Relaxed surfaces of Ca3Se3Hg2 (P4/mmm)

Miller indices refer to the conventional cell with roughly a = 4.2 Å, c = 35.1 Å. A slab's termination, or an adsorbate's site, needn't be the most stable one. Unless it was free, the lattice is the bulk crystal's, which may come from another functional.

A (001) slab (18 Ca, 12 Hg and 18 Se atoms), relaxed in r2SCAN+rVV10 with the first 36 atoms held:
48
Lattice="4.1749 4.1749 0 -4.1749 4.1749 0 0 0 50.8097" pbc="T T F"
Hg -2.087 2.087 13.146
Hg 2.087 2.087 13.146
Hg 0 0 13.25
Hg 0 4.175 13.25
Se -2.087 2.087 16.429
Se 2.087 2.087 16.429
Ca 0 0 16.502
Ca 0 4.175 16.502
Se 0 0 19.418
Ca -2.087 2.087 19.401
Ca 2.087 2.087 19.401
Se 0 4.175 19.418
Ca 0 0 22.369
Se -2.087 2.087 22.364
Se 2.087 2.087 22.364
Ca 0 4.175 22.369
Se 0 0 25.322
Ca -2.087 2.087 25.32
Ca 2.087 2.087 25.32
Se 0 4.175 25.322
Ca 0 0 28.275
Se -2.087 2.087 28.275
Se 2.087 2.087 28.275
Ca 0 4.175 28.275
Se 0 0 31.229
Ca -2.087 2.087 31.23
Ca 2.087 2.087 31.23
Se 0 4.175 31.229
Ca 0 0 34.181
Se -2.087 2.087 34.186
Se 2.087 2.087 34.186
Ca 0 4.175 34.181
Se 0 0 37.132
Ca -2.087 2.087 37.149
Ca 2.087 2.087 37.149
Se 0 4.175 37.132
Hg 0 4.175 7.36
Hg -2.087 2.087 7.841
Hg 2.087 2.087 7.841
Hg 0 2.088 10.39
Hg -2.087 4.175 10.39
Hg 2.087 4.175 10.39
Hg 0 6.261 10.39
Ca 0 0 40.004
Ca 0 4.175 40.025
Se -2.087 2.087 40.148
Se 2.087 2.087 40.148
Hg 0 0 43.204

A (001) slab (9 Ca, 6 Hg and 9 Se atoms), relaxed in r2SCAN+rVV10 with the first 18 atoms held:
24
Lattice="4.1749 0 0 0 4.1749 0 0 0 50.7055" pbc="T T F"
Hg 2.087 2.087 13.042
Hg 0 0 13.146
Se 2.087 2.087 16.325
Ca 0 0 16.398
Se 0 0 19.314
Ca 2.087 2.087 19.297
Ca 0 0 22.265
Se 2.087 2.087 22.26
Se 0 0 25.217
Ca 2.087 2.087 25.216
Ca 0 0 28.171
Se 2.087 2.087 28.171
Se 0 0 31.124
Ca 2.087 2.087 31.126
Ca 0 0 34.077
Se 2.087 2.087 34.082
Se 0 0 37.028
Ca 2.087 2.087 37.045
Hg 2.087 2.087 7.664
Hg 2.087 0 10.22
Hg 0 2.087 10.22
Ca 0 0 39.908
Se 2.087 2.087 40.054
Hg 0 0 43.125
